Relaxed point defects in Ca2WO5 (P21/c)

Each is one defect in a periodic cell, named by the atoms that it adds and removes. Nearby atoms may have rearranged, and its site needn't be the most stable one. Unless it was free, the lattice is the bulk crystal's, which may come from another functional.

Ca in place of one W atom (Ca33O80W15, charge -4), loosely relaxed in r2SCAN:
128
Lattice="-3.811 0 -10.4533 7.4351 -10.5699 0.0016 -7.4351 -10.5699 -0.0016" pbc="T T T"
W -7.562 -10.481 -10.452
O -5.645 -11.261 -10.438
O -5.679 -6.005 -10.442
W -3.792 -5.346 -10.449
O -1.954 -4.609 -10.445
O -6.801 -8.923 -9.766
O -6.978 -14.23 -9.708
O 0.44 -14.239 -9.691
O 0.462 -8.979 -9.727
O -4.182 -14.308 -9.32
O -4.153 -9.126 -9.264
O -4.263 -3.946 -9.313
Ca -1.701 -7.92 -9.15
Ca -1.92 -18.418 -9.073
Ca -1.753 -13.142 -9.123
Ca -1.804 -2.502 -9.066
O -3.925 -19.432 -8.921
O -3.485 -16.754 -8.894
O -3.482 -11.629 -8.907
O -3.449 -6.402 -8.903
O -0.291 -16.649 -8.698
O -7.663 -11.329 -8.684
O -0.378 -11.347 -8.657
O -0.29 -6.081 -8.704
O -3.553 -1.306 -8.644
Ca 1.844 -12.755 -8.513
Ca -5.655 -12.716 -8.528
Ca -5.616 -7.47 -8.522
Ca 1.872 -7.541 -8.524
Ca -3.819 -15.344 -7.176
Ca 3.677 -10.208 -7.225
Ca -3.8 -10.121 -7.192
Ca -3.781 -4.832 -7.202
O -1.725 -14.018 -6.963
O -1.7 -8.737 -6.981
O -1.727 -3.49 -6.961
O -1.57 -19.255 -6.94
O -5.921 -14.268 -6.775
O -5.933 -8.964 -6.784
O 1.471 -14.285 -6.746
O 1.402 -8.984 -6.722
Ca -0.266 -15.805 -6.584
Ca -0.267 -10.553 -6.557
Ca -0.23 -5.221 -6.575
Ca -7.633 -10.521 -6.547
O -5.297 -11.748 -6.405
O -5.23 -6.463 -6.409
O 2.204 -6.482 -6.375
O 2.104 -11.741 -6.312
O -2.455 -16.855 -5.998
O -2.464 -11.587 -5.966
O -2.42 -6.288 -5.995
O -2.37 -1.02 -5.97
O -3.732 -8.577 -5.259
O 3.681 -8.584 -5.267
O -3.778 -3.343 -5.258
W -1.895 -18.488 -5.245
O -0.033 -17.797 -5.198
O -3.765 -13.906 -5.226
W -5.643 -13.2 -5.212
W -1.924 -13.223 -5.207
W 1.807 -13.23 -5.218
O -7.492 -12.557 -5.189
O -0.079 -12.563 -5.197
W -5.617 -7.91 -5.237
W -1.886 -7.917 -5.248
W 1.832 -7.94 -5.243
O -0.046 -7.233 -5.229
W -1.915 -2.652 -5.21
O -1.44 -20.12 -4.485
O -1.391 -14.852 -4.46
O -1.346 -9.553 -4.49
O -1.355 -4.285 -4.457
O -6.014 -14.658 -4.08
O -5.914 -9.398 -4.142
O 1.487 -9.392 -4.05
O 1.42 -14.677 -4.046
Ca -3.582 -15.919 -3.881
Ca -3.543 -10.587 -3.899
Ca 3.823 -10.62 -3.907
Ca -3.545 -5.335 -3.872
O -5.213 -12.155 -3.733
O 2.122 -12.176 -3.672
O -5.282 -6.856 -3.709
O 2.11 -6.872 -3.68
O -2.084 -17.65 -3.494
O -2.11 -12.403 -3.475
O -2.086 -7.122 -3.492
O -2.241 -1.886 -3.515
Ca -0.03 -16.308 -3.254
Ca -0.011 -11.019 -3.263
Ca 0.009 -5.796 -3.279
Ca -7.487 -10.932 -3.231
Ca 1.805 -13.67 -1.933
Ca -5.683 -13.599 -1.931
Ca -5.654 -8.385 -1.94
Ca 1.844 -8.425 -1.927
O -0.257 -19.834 -1.811
O -3.52 -15.059 -1.751
O -3.432 -9.792 -1.798
O 3.852 -9.811 -1.771
O -3.518 -4.491 -1.757
O -0.36 -14.738 -1.553
O -0.324 -4.385 -1.561
O -0.33 -9.511 -1.548
O 0.115 -1.708 -1.534
Ca -2.008 -18.638 -1.39
Ca -1.889 -2.723 -1.382
Ca -2.108 -13.22 -1.305
Ca -2.058 -7.998 -1.333
O 0.342 -12.014 -1.191
O 0.452 -17.193 -1.143
O 0.371 -6.833 -1.136
O -4.25 -6.901 -0.764
O -4.271 -12.16 -0.729
O 2.991 -12.217 -0.689
O 3.167 -6.909 -0.747
O -1.857 -16.531 -0.01
W -0.019 -15.795 -0.006
O 1.869 -15.134 -0.014
O 5.383 -11.444 0.001
W 3.75 -10.658 -0.003
W 0 -10.57 -0.001
O 1.833 -9.878 -0.016
O -5.383 -9.696 -0.002
W -3.718 -5.285 -0.002
W 3.717 -5.285 0
Ca 0 0 0

Ca in place of one W atom (Ca33O80W15, charge -2), loosely relaxed in r2SCAN:
128
Lattice="-3.811 0 -10.4533 7.4351 -10.5699 0.0016 -7.4351 -10.5699 -0.0016" pbc="T T T"
W -3.836 -15.853 -10.445
O -1.906 -15.216 -10.415
O 1.719 -11.223 -10.421
W -0.121 -10.603 -10.425
O -1.931 -9.913 -10.398
O -5.691 -5.896 -10.4
O -1.938 -4.659 -10.436
W -0.025 -15.734 -10.309
O -7.209 -8.173 -10.054
O -6.906 -14.377 -9.658
O 0.513 -14.165 -9.655
O 0.433 -8.969 -9.701
O -4.051 -14.384 -9.274
O -4.278 -9.165 -9.338
O -4.215 -3.84 -9.318
O -4.263 -19.69 -9.235
Ca -1.96 -18.406 -9.101
Ca -1.802 -13.147 -9.082
Ca -8.991 -13.03 -9.142
Ca -1.761 -7.909 -9.143
O -3.477 -1.046 -8.966
O -3.619 -16.906 -8.866
O -3.415 -11.608 -8.869
O -3.506 -6.361 -8.929
O -0.283 -11.417 -8.668
O -0.27 -6.175 -8.694
O -0.35 -16.565 -8.647
Ca -5.595 -7.432 -8.552
Ca -5.649 -12.732 -8.484
Ca 1.87 -12.665 -8.502
Ca 1.747 -7.497 -8.497
O -7.542 -11.516 -8.418
Ca -3.818 -15.387 -7.164
Ca -3.782 -10.105 -7.212
Ca 3.66 -10.128 -7.186
Ca -3.8 -4.812 -7.211
O -1.736 -19.289 -6.97
O -1.727 -14.052 -6.966
O -1.723 -8.747 -6.999
O -1.745 -3.474 -6.974
O 1.493 -14.24 -6.786
O 1.475 -9.006 -6.753
O -5.928 -8.945 -6.838
O -5.956 -14.266 -6.735
Ca -0.259 -10.526 -6.56
Ca -0.251 -5.232 -6.601
Ca -0.23 -15.776 -6.499
Ca -7.635 -10.516 -6.541
O 2.217 -11.751 -6.359
O 2.166 -6.481 -6.363
O -5.321 -6.425 -6.425
O -5.151 -11.766 -6.315
O -2.488 -16.86 -5.963
O -2.385 -11.599 -6.02
O -2.453 -6.295 -6.045
O -2.451 -1.018 -5.969
O -3.767 -8.575 -5.277
W -5.595 -7.921 -5.276
W -1.878 -7.908 -5.264
O -0.055 -7.245 -5.266
W -1.891 -2.646 -5.258
W -1.886 -18.477 -5.228
O -0.07 -17.81 -5.237
O -3.746 -13.878 -5.198
W -5.616 -13.204 -5.203
W -1.901 -13.216 -5.222
W 1.82 -13.22 -5.23
O -7.494 -12.554 -5.235
O -0.038 -12.546 -5.227
O 3.664 -8.6 -5.231
W 1.833 -7.953 -5.226
O -3.76 -3.333 -5.24
O -1.335 -14.849 -4.476
O -1.37 -9.528 -4.492
O -1.366 -4.274 -4.475
O -1.452 -20.106 -4.441
O -6.096 -9.352 -4.179
O -5.927 -14.684 -4.05
O 1.443 -14.679 -4.073
O 1.414 -9.403 -4.079
Ca -3.617 -15.93 -3.913
Ca -3.603 -10.629 -3.933
Ca 3.842 -10.641 -3.897
Ca -3.551 -5.325 -3.928
O 2.136 -12.177 -3.685
O -5.409 -12.12 -3.679
O -5.29 -6.858 -3.736
O 2.099 -6.904 -3.669
O -2.067 -7.043 -3.556
O -2.096 -17.666 -3.476
O -2.085 -12.411 -3.498
O -2.121 -1.854 -3.487
Ca -0.023 -11.053 -3.264
Ca -7.523 -10.986 -3.284
Ca 0.006 -5.72 -3.295
Ca -0.016 -16.323 -3.245
O -3.573 -9.492 -2.129
Ca -5.533 -8.428 -2.018
Ca 1.859 -13.689 -1.937
Ca -5.707 -13.603 -1.922
Ca 1.779 -8.44 -1.925
O -3.526 -15.208 -1.751
O 3.828 -9.812 -1.762
O -3.589 -4.632 -1.695
O -0.431 -20.03 -1.563
O -0.377 -14.804 -1.506
O -0.268 -9.556 -1.548
Ca -1.993 -8.054 -1.532
O -0.347 -4.232 -1.541
Ca -2.195 -18.622 -1.365
Ca -2.278 -13.302 -1.343
Ca -1.992 -2.613 -1.333
O 0.561 -12.013 -1.182
O 0.305 -6.736 -1.183
O 0.199 -1.41 -1.216
O 0.588 -17.239 -1.093
O -4.3 -12.518 -0.767
O 3.227 -12.272 -0.729
O 3.131 -7 -0.708
O -4.08 -7.189 -0.484
O -1.845 -16.621 -0.053
Ca -3.688 -10.543 -0.084
O -5.734 -9.718 -0.064
W 0.04 -21.054 -0.025
O -1.689 -11.479 -0.027
W -0.051 -10.679 -0.007
W 0.038 -5.269 -0.006
W 3.722 -5.346 -0.004

Ca in place of one W atom (Ca33O80W15), loosely relaxed in r2SCAN:
128
Lattice="-3.811 0 -10.4533 7.4351 -10.5699 0.0016 -7.4351 -10.5699 -0.0016" pbc="T T T"
O -1.938 -15.208 -10.354
O -5.532 -11.416 -10.445
O -1.931 -9.93 -10.433
O -5.698 -5.878 -10.38
W -0.084 -15.742 -10.292
O -7.2 -8.195 -10.055
O -7.186 -13.931 -9.969
O 0.502 -14.176 -9.659
O 0.403 -8.904 -9.74
O -4.284 -14.39 -9.377
O -4.228 -9.156 -9.334
O -4.132 -3.822 -9.298
O -4.27 -19.645 -9.25
Ca -1.959 -18.399 -9.065
Ca -1.738 -13.091 -9.068
Ca -1.807 -7.931 -9.14
O -3.606 -16.869 -8.874
O -3.418 -11.629 -8.888
O -3.479 -6.348 -8.929
Ca -1.782 -2.434 -8.897
O -3.556 -0.999 -8.906
O -0.193 -5.918 -8.792
O -0.232 -11.371 -8.689
O -0.345 -16.591 -8.643
Ca -5.704 -12.671 -8.45
Ca 1.863 -12.663 -8.492
Ca 1.743 -7.461 -8.504
Ca -5.591 -7.444 -8.541
O -7.64 -11.51 -8.382
Ca -3.834 -15.356 -7.181
Ca -3.762 -10.118 -7.206
Ca 3.645 -10.098 -7.161
Ca -3.802 -4.827 -7.181
O -1.744 -19.3 -6.959
O -1.734 -14.058 -6.986
O -1.712 -8.734 -7.014
O -5.927 -8.962 -6.852
O -1.725 -3.509 -6.912
O 1.522 -14.238 -6.792
O 1.48 -8.972 -6.776
O -5.952 -14.239 -6.741
Ca -0.232 -10.509 -6.558
Ca -0.218 -15.769 -6.497
Ca -7.651 -10.507 -6.482
Ca -0.225 -5.222 -6.541
O 2.148 -6.456 -6.371
O -5.307 -6.446 -6.416
O -5.163 -11.747 -6.269
O 2.22 -11.741 -6.349
O -2.493 -16.865 -5.971
O -2.368 -11.607 -6.038
O -2.443 -6.293 -6.038
O -2.439 -1.041 -5.964
O -0.06 -17.825 -5.256
O -3.758 -8.586 -5.29
W -5.571 -7.954 -5.284
W -1.854 -7.9 -5.267
O -0.054 -7.241 -5.255
W -1.858 -18.471 -5.229
O -3.752 -13.884 -5.207
W -5.66 -13.193 -5.181
W -1.939 -13.236 -5.234
W 1.777 -13.202 -5.228
O -7.49 -12.56 -5.176
O -0.043 -12.553 -5.24
O 3.666 -8.592 -5.223
W 1.863 -7.944 -5.234
O -3.758 -3.326 -5.208
W -1.941 -2.667 -5.198
O -1.322 -14.849 -4.494
O -1.379 -9.53 -4.495
O -1.446 -20.105 -4.428
O -1.374 -4.28 -4.423
O -6.089 -9.395 -4.2
O 1.469 -14.688 -4.093
O 1.4 -9.399 -4.111
Ca -3.59 -15.94 -3.963
O -5.941 -14.697 -4.048
Ca -3.598 -10.636 -3.979
Ca 3.852 -10.638 -3.906
Ca -3.587 -5.35 -3.927
O 2.131 -12.17 -3.681
O -5.3 -6.902 -3.725
O 2.099 -6.902 -3.671
O -5.327 -12.177 -3.615
O -2.091 -7.063 -3.551
O -2.083 -17.657 -3.477
O -2.073 -12.415 -3.503
O -2.102 -1.838 -3.448
Ca 0.024 -16.355 -3.283
Ca -7.49 -11.023 -3.255
Ca -0.026 -11.043 -3.301
Ca -0.007 -5.742 -3.282
O -3.623 -9.633 -2.081
Ca 1.859 -13.684 -1.954
Ca -5.553 -8.467 -2.015
Ca 1.754 -8.48 -1.973
Ca -5.666 -13.692 -1.922
O -3.457 -15.134 -1.811
O 3.85 -9.777 -1.777
O -3.619 -4.656 -1.675
O -0.41 -20.077 -1.574
O -0.213 -14.84 -1.585
O -0.264 -9.565 -1.557
Ca -2.047 -8.142 -1.575
O -0.336 -4.213 -1.537
Ca -2.097 -18.617 -1.394
Ca -1.861 -13.298 -1.387
Ca -2.046 -2.66 -1.33
O 0.436 -12.066 -1.208
O 0.324 -6.743 -1.165
O 0.479 -17.316 -1.085
O 0.446 -1.394 -1.122
O 3.101 -6.972 -0.8
O 3.207 -12.245 -0.727
O -4.066 -7.207 -0.489
O -4.05 -12.944 -0.413
W 3.625 -5.384 -0.166
O -1.894 -16.513 -0.105
O 1.864 -4.688 -0.087
W 0.045 -21.033 -0.003
W -0.05 -15.869 -0.006
O 5.549 -11.226 -0.04
W -0.052 -10.669 -0.006
Ca -3.729 -10.567 -0.002
W 3.717 -10.575 -0.007
O -5.728 -9.695 -0.01
W -0.045 -5.293 -0.006

Ca in place of one W atom (Ca33O80W15, charge +2), loosely relaxed in r2SCAN:
128
Lattice="-3.811 0 -10.4533 7.4351 -10.5699 0.0016 -7.4351 -10.5699 -0.0016" pbc="T T T"
O -1.915 -15.286 -10.388
W -3.966 -10.624 -10.449
W -0.06 -15.792 -10.335
O -5.672 -11.253 -10.304
W 3.619 -10.649 -10.265
O -7.236 -8.28 -10.137
O -7.055 -13.996 -9.88
O 0.531 -8.967 -9.762
O 0.475 -14.214 -9.694
O -4.098 -19.632 -9.345
O -4.168 -14.409 -9.329
O -4.093 -9.113 -9.306
O -4.152 -3.835 -9.313
O -9.38 -10.074 -9.246
Ca -1.742 -13.12 -9.064
Ca -1.796 -7.9 -9.118
Ca -2.041 -2.59 -9.111
O -3.474 -6.331 -8.972
Ca -1.82 -18.374 -8.917
O -3.556 -16.91 -8.883
O -3.424 -11.63 -8.934
O -0.193 -5.987 -8.778
O -0.256 -16.622 -8.662
O -0.179 -11.372 -8.739
O -3.791 -1.147 -8.726
O -8.465 -11.062 -8.606
Ca -5.585 -7.465 -8.618
Ca -5.496 -12.781 -8.484
Ca 1.8 -7.482 -8.502
Ca 1.727 -12.757 -8.433
Ca -3.8 -15.403 -7.154
Ca -3.736 -10.107 -7.218
Ca -3.842 -4.826 -7.197
Ca 3.718 -10.093 -7.131
O -1.713 -14.052 -6.982
O -1.661 -8.733 -7.02
O -1.704 -3.399 -6.978
O -5.964 -8.969 -6.916
O -1.693 -19.251 -6.83
O -5.937 -14.246 -6.778
O 1.59 -8.985 -6.789
O 1.498 -14.251 -6.725
Ca -0.181 -10.485 -6.561
Ca -0.26 -5.202 -6.578
Ca -0.222 -15.786 -6.5
O -5.339 -6.449 -6.515
O -5.172 -11.755 -6.35
Ca -7.717 -10.437 -6.432
O 2.158 -6.455 -6.398
O 2.206 -11.728 -6.301
O -2.344 -11.591 -6.068
O -2.442 -6.271 -6.093
O -2.494 -16.854 -5.894
O -2.424 -0.97 -5.893
O -3.787 -8.552 -5.363
W -5.705 -7.905 -5.357
W -1.969 -7.904 -5.295
O -0.068 -7.235 -5.282
O -0.074 -17.801 -5.224
O -3.753 -13.865 -5.229
W -5.688 -13.189 -5.219
W -1.96 -13.22 -5.237
W 1.748 -13.16 -5.19
O -7.474 -12.519 -5.238
O -0.051 -12.523 -5.205
W 1.747 -7.895 -5.241
O -3.749 -3.285 -5.221
W -1.96 -2.653 -5.237
W -1.978 -18.482 -5.115
O 3.664 -8.594 -5.135
O -1.319 -14.81 -4.474
O -1.432 -9.49 -4.468
O -1.353 -4.259 -4.491
O -1.39 -20.084 -4.316
O -6.091 -9.4 -4.279
O -5.928 -14.682 -4.087
Ca -3.651 -10.617 -4.083
O 1.341 -9.365 -4.127
O 1.517 -14.662 -4.035
Ca -3.61 -5.311 -3.961
Ca -3.561 -15.917 -3.931
Ca 3.896 -10.672 -3.89
O -5.278 -6.883 -3.808
O 2.132 -6.879 -3.695
O -5.335 -12.178 -3.64
O 2.122 -12.143 -3.636
O -2.089 -7.008 -3.599
O -2.12 -12.382 -3.506
O -2.028 -17.621 -3.386
O -2.017 -1.848 -3.45
Ca 0.027 -16.292 -3.296
Ca -7.416 -11.032 -3.252
Ca -0.067 -11.005 -3.308
Ca -0.014 -5.697 -3.32
O -3.739 -9.594 -2.185
Ca -5.577 -8.355 -2.135
Ca 1.784 -8.444 -2.018
Ca -5.511 -13.738 -1.946
Ca 1.816 -13.654 -1.935
O -3.46 -15.124 -1.777
O 3.968 -9.793 -1.776
Ca -2.108 -8.145 -1.671
O -3.617 -4.671 -1.711
O -0.219 -14.828 -1.54
O -0.285 -9.526 -1.532
O -0.253 -4.115 -1.538
O -0.007 -20.197 -1.446
Ca -1.84 -18.72 -1.367
Ca -1.853 -13.292 -1.405
Ca -2.17 -2.78 -1.405
O 0.303 -12.043 -1.187
O 0.371 -6.698 -1.226
O 0.416 -17.333 -1.142
O 3.238 -12.243 -0.752
O 3.133 -7 -0.785
O -6.3 -11.847 -0.715
O -4.11 -7.24 -0.519
O -3.954 -13.019 -0.293
Ca -3.987 -10.689 -0.321
O 5.703 -11.324 -0.157
O -1.864 -16.53 -0.065
W 3.677 -5.435 -0.139
O 1.906 -4.686 -0.053
W -0.008 -15.905 -0.001
W 3.651 -10.545 -0.043
O 1.909 -9.912 -0.028
O -1.865 -5.902 -0.028
W -0.009 -5.291 -0.05

Ca in place of one W atom (Ca33O80W15, charge +4), loosely relaxed in r2SCAN:
128
Lattice="-3.811 0 -10.4533 7.4351 -10.5699 0.0016 -7.4351 -10.5699 -0.0016" pbc="T T T"
W -3.746 -15.843 -10.428
O -1.88 -15.262 -10.365
O -1.919 -9.931 -10.437
O -5.642 -5.837 -10.417
W -3.684 -5.182 -10.446
W 0.029 -15.741 -10.322
W -3.781 -20.864 -10.241
O -9.537 -9.524 -10.224
O -7.114 -8.119 -10.151
Ca -7.45 -10.331 -10.001
O -7.005 -14.11 -9.88
O 0.469 -8.945 -9.75
O 0.505 -14.146 -9.696
O -4.447 -9.16 -9.477
O -4.099 -14.354 -9.333
O -4.171 -3.801 -9.294
Ca -1.672 -7.834 -9.228
O -4.359 -19.61 -9.121
Ca -1.772 -13.097 -9.127
Ca -1.867 -18.229 -8.908
O -3.441 -11.571 -8.922
O -3.452 -6.32 -8.947
Ca -1.689 -2.527 -8.935
O -3.477 -0.999 -8.905
O -3.651 -16.878 -8.845
O -0.183 -11.412 -8.763
O -0.255 -5.995 -8.742
O -0.251 -16.559 -8.633
Ca -5.653 -12.753 -8.504
Ca 1.876 -12.666 -8.532
Ca -5.576 -7.354 -8.51
Ca 1.692 -7.384 -8.461
O -7.611 -11.627 -8.295
Ca -3.829 -10.043 -7.303
Ca -3.834 -4.789 -7.189
Ca -3.828 -15.37 -7.144
Ca 3.665 -10.131 -7.064
O -1.719 -8.735 -7.08
O -1.742 -19.327 -6.914
O -1.751 -13.807 -6.901
O -5.999 -8.942 -6.86
O -1.759 -3.555 -6.915
O -5.908 -14.263 -6.804
O 1.519 -14.244 -6.809
O 1.551 -8.966 -6.797
Ca -0.065 -10.545 -6.668
Ca -0.176 -5.22 -6.552
Ca -0.172 -15.762 -6.48
O 2.146 -11.753 -6.375
Ca -7.69 -10.541 -6.428
O -5.265 -6.449 -6.354
O 2.069 -6.434 -6.324
O -5.05 -11.762 -6.227
O -2.437 -16.853 -5.981
O -2.517 -6.324 -5.995
O -2.479 -1.093 -5.914
O -2.222 -11.097 -5.764
O -3.793 -8.637 -5.357
W -1.946 -7.897 -5.404
O -7.504 -12.639 -5.257
W -5.627 -7.966 -5.274
O -0.134 -7.369 -5.282
W -1.875 -18.48 -5.189
O -0.055 -17.824 -5.222
O -3.714 -13.827 -5.164
W -5.696 -13.227 -5.245
W 1.787 -13.226 -5.23
O -0.066 -12.583 -5.176
O 3.664 -8.588 -5.163
W 1.851 -7.973 -5.226
O -3.782 -3.383 -5.177
W -1.961 -2.728 -5.199
W -1.885 -13.323 -5.072
O -1.614 -10.081 -4.828
O -1.407 -20.109 -4.403
O -1.335 -14.875 -4.407
O -1.426 -4.372 -4.422
O -6.05 -9.447 -4.176
O -5.893 -14.774 -4.148
O 1.385 -14.711 -4.123
Ca -3.889 -10.739 -4.104
O 1.313 -9.401 -4.141
Ca -3.656 -15.99 -3.907
Ca 3.916 -10.684 -3.852
Ca -3.608 -5.443 -3.89
O 2.162 -12.19 -3.704
O -5.303 -6.976 -3.674
O 2.056 -6.917 -3.672
O -5.476 -12.26 -3.646
O -2.115 -7.491 -3.555
O -2.077 -17.654 -3.463
O -2.139 -12.388 -3.466
O -2.028 -1.884 -3.453
Ca 0.005 -11.078 -3.313
Ca 0.027 -5.734 -3.298
Ca 0.043 -16.412 -3.216
Ca -7.478 -11.046 -3.227
Ca -5.553 -13.837 -2.04
Ca 1.852 -13.702 -1.98
Ca 1.823 -8.427 -1.961
Ca -5.655 -8.459 -1.901
O -3.52 -15.025 -1.823
O -4.335 -10.534 -1.826
O 3.887 -9.76 -1.787
O -3.608 -4.649 -1.705
O -0.232 -14.857 -1.557
O -0.243 -9.577 -1.623
O -0.304 -20.122 -1.495
O -0.267 -4.133 -1.545
Ca -2.105 -18.592 -1.358
Ca -1.895 -13.35 -1.372
Ca -2.145 -2.737 -1.378
Ca -1.662 -7.87 -1.307
O 0.422 -12.089 -1.217
O 0.343 -6.682 -1.184
O 0.495 -17.327 -1.059
O -4.799 -11.695 -1.117
O -6.301 -11.836 -1.038
O 3.23 -12.233 -0.798
O 3.174 -6.857 -0.79
O -4.044 -7.178 -0.567
O -1.841 -16.492 -0.072
W -3.63 -15.828 -0.055
O -1.801 -11.437 -0.089
O 5.7 -11.279 -0.112
W -0.116 -10.695 -0.066
W 3.7 -10.571 -0.044
O 1.905 -4.553 -0.008

Ca in place of one W atom (Ca33O80W15, charge -3, atomic moments summing to 0.8 μB), loosely relaxed in r2SCAN:
128
Lattice="-3.811 0 -10.4533 7.4351 -10.5699 0.0016 -7.4351 -10.5699 -0.0016" pbc="T T T"
W -0.077 -15.805 -10.45
O -5.672 -16.58 -10.448
O -5.499 -11.448 -10.425
W -3.848 -10.658 -10.439
O -6.965 -14.313 -9.683
O 0.484 -14.165 -9.732
O 0.425 -8.932 -9.699
O -6.977 -8.563 -9.706
O -4.352 -19.732 -9.256
O -4.2 -14.439 -9.269
O -4.069 -9.149 -9.255
O -4.183 -3.841 -9.295
Ca -1.649 -18.395 -9.126
Ca -1.7 -13.143 -9.109
Ca -1.776 -7.929 -9.135
Ca -1.638 -2.521 -9.09
O -3.481 -1.052 -8.961
O -3.476 -16.932 -8.93
O -3.386 -11.65 -8.879
O -3.47 -6.338 -8.916
O -0.323 -16.524 -8.702
O -0.259 -11.382 -8.681
O -0.279 -6.148 -8.69
Ca -5.669 -12.753 -8.468
Ca 1.836 -12.706 -8.538
Ca -5.512 -7.48 -8.523
Ca 1.763 -7.48 -8.506
O -7.6 -11.605 -8.379
Ca -3.792 -15.408 -7.19
Ca -3.74 -10.138 -7.188
Ca 3.658 -10.122 -7.208
Ca -3.806 -4.82 -7.187
O -1.721 -19.291 -6.968
O -1.721 -14.042 -6.971
O -1.701 -8.733 -6.969
O -1.754 -3.493 -6.954
O 1.497 -14.242 -6.783
O -5.855 -8.989 -6.794
O -5.97 -14.291 -6.718
O 1.481 -8.994 -6.749
Ca -7.628 -10.511 -6.555
Ca -0.238 -10.519 -6.564
Ca -0.275 -5.249 -6.58
Ca -0.212 -15.785 -6.547
O 2.202 -11.749 -6.386
O 2.185 -6.481 -6.376
O -5.321 -6.434 -6.416
O -5.144 -11.791 -6.31
O -2.476 -16.859 -5.971
O -2.376 -11.596 -6.007
O -2.452 -6.299 -6
O -2.452 -1.023 -5.973
W -5.636 -7.913 -5.254
W -1.921 -18.492 -5.233
O -0.071 -17.818 -5.249
O -3.74 -13.89 -5.207
W -5.611 -13.225 -5.203
W -1.891 -13.217 -5.222
W 1.829 -13.207 -5.232
O -7.486 -12.555 -5.228
O -0.038 -12.537 -5.218
O -3.761 -8.583 -5.23
O 3.662 -8.602 -5.235
W -1.924 -7.929 -5.217
W 1.794 -7.932 -5.222
O -0.054 -7.241 -5.232
O -3.757 -3.328 -5.224
W -1.887 -2.64 -5.24
O -1.335 -14.849 -4.485
O -1.359 -9.546 -4.482
O -1.359 -4.27 -4.457
O -1.435 -20.112 -4.448
O 1.44 -14.659 -4.079
O 1.422 -9.389 -4.067
O -6.102 -9.348 -4.147
O -5.924 -14.705 -4.041
Ca -3.599 -15.923 -3.908
Ca -3.618 -10.628 -3.902
Ca 3.863 -10.62 -3.89
Ca -3.537 -5.32 -3.878
O -5.392 -12.149 -3.664
O 2.143 -12.145 -3.705
O 2.128 -6.897 -3.671
O -5.277 -6.848 -3.739
O -2.09 -17.667 -3.485
O -2.09 -12.418 -3.487
O -2.057 -7.075 -3.503
O -2.11 -1.836 -3.487
Ca -0.02 -16.3 -3.265
Ca -7.507 -11.001 -3.27
Ca -0.005 -5.748 -3.27
Ca -0.034 -11.017 -3.246
O -3.647 -9.531 -2.079
Ca -5.578 -8.386 -1.988
Ca -5.732 -13.658 -1.934
Ca 1.86 -13.659 -1.948
Ca 1.788 -8.432 -1.916
O -3.486 -15.185 -1.753
O 3.884 -9.757 -1.773
O -3.533 -4.424 -1.765
O -0.425 -20.059 -1.577
O -0.334 -14.776 -1.526
O -0.33 -9.517 -1.495
O -0.341 -4.231 -1.541
Ca -2.172 -8.048 -1.37
Ca -2.11 -18.565 -1.346
Ca -2.163 -13.313 -1.329
Ca -2.036 -2.64 -1.321
O 0.386 -17.27 -1.187
O 0.54 -11.977 -1.2
O 0.371 -6.728 -1.162
O 0.259 -1.42 -1.2
O -4.269 -12.575 -0.753
O 3.199 -12.208 -0.755
O -4.281 -6.828 -0.771
O 3.139 -6.974 -0.722
W 0.037 -21.051 -0.017
W 0 -15.854 -0.001
O 1.861 -15.13 -0.007
O 5.534 -11.235 0
Ca -3.718 -10.57 -0.004
W 3.717 -10.57 -0.001
O 1.901 -9.904 -0.001
O -5.748 -9.69 -0.032
O -1.867 -5.928 0.001
W 0.001 -5.284 -0.002
W 3.703 -5.334 -0.003
O 1.868 -4.641 -0.004
